Relaxed structures: Mg4PCl5

In Mg4PCl5, every Cl atom was replaced by Br or I. Each began in the structure of Mg4PCl5, and the atoms and the lattice relaxed within its symmetry.

Mg4PCl5 (P-62m), relaxed in WC (GPAW):
{"group": "P-62m", "cell": {"a": 7.421, "c": 5.092}, "sites": [["Cl", "2d", "1/3", "2/3", 0.5], ["Cl", "3f", 0, 0.6579, 0], ["Mg", "1a", 0, 0, 0], ["Mg", "3g", 0, 0.6691, 0.5], ["P", "1b", 0, 0, 0.5]]}

Mg4PCl5 (P-62m), relaxed in r2SCAN (VASP):
{"group": "P-62m", "cell": {"a": 7.404, "c": 5.103}, "sites": [["Cl", "2d", "1/3", "2/3", 0.5], ["Cl", "3f", 0, 0.6568, 0], ["Mg", "1a", 0, 0, 0], ["Mg", "3g", 0, 0.6691, 0.5], ["P", "1b", 0, 0, 0.5]]}

Mg4PCl5 (P-62m), relaxed in optB88-vdW (SIESTA):
{"group": "P-62m", "cell": {"a": 7.476, "c": 5.174}, "sites": [["Cl", "2d", "1/3", "2/3", 0.5], ["Cl", "3f", 0, 0.654, 0], ["Mg", "1a", 0, 0, 0], ["Mg", "3g", 0, 0.6695, 0.5], ["P", "1b", 0, 0, 0.5]]}

Mg4PI5 (P-62m), unstable to distortion according to a learned potential, relaxed in WC (GPAW):
{"group": "P-62m", "cell": {"a": 8.221, "c": 5.868}, "sites": [["I", "2d", "1/3", "2/3", 0.5], ["I", "3f", 0, 0.6606, 0], ["Mg", "1a", 0, 0, 0], ["Mg", "3g", 0, 0.7027, 0.5], ["P", "1b", 0, 0, 0.5]]}

Mg4PI5 (P-62m), unstable to distortion according to a learned potential, relaxed in r2SCAN (VASP):
{"group": "P-62m", "cell": {"a": 8.234, "c": 5.95}, "sites": [["I", "2d", "1/3", "2/3", 0.5], ["I", "3f", 0, 0.6631, 0], ["Mg", "1a", 0, 0, 0], ["Mg", "3g", 0, 0.7037, 0.5], ["P", "1b", 0, 0, 0.5]]}

Mg4PI5 (P-62m), unstable to distortion according to a learned potential, relaxed in optB88-vdW (SIESTA):
{"group": "P-62m", "cell": {"a": 8.281, "c": 6.016}, "sites": [["I", "2d", "1/3", "2/3", 0.5], ["I", "3f", 0, 0.6584, 0], ["Mg", "1a", 0, 0, 0], ["Mg", "3g", 0, 0.703, 0.5], ["P", "1b", 0, 0, 0.5]]}

Mg4PBr5 (P-62m), held on the lattice of Mg4PCl5, relaxed in PBE (VASP):
{"group": "P-62m", "cell": {"a": 7.498, "c": 5.153}, "sites": [["Br", "2d", "1/3", "2/3", 0.5], ["Br", "3f", 0, 0.6449, 0], ["Mg", "1a", 0, 0, 0], ["Mg", "3g", 0, 0.6803, 0.5], ["P", "1b", 0, 0, 0.5]]}

Mg4PBr5 (P-62m), held on the lattice of Mg4PCl5, relaxed in r2SCAN (VASP):
{"group": "P-62m", "cell": {"a": 7.405, "c": 5.103}, "sites": [["Br", "2d", "1/3", "2/3", 0.5], ["Br", "3f", 0, 0.6421, 0], ["Mg", "1a", 0, 0, 0], ["Mg", "3g", 0, 0.6788, 0.5], ["P", "1b", 0, 0, 0.5]]}
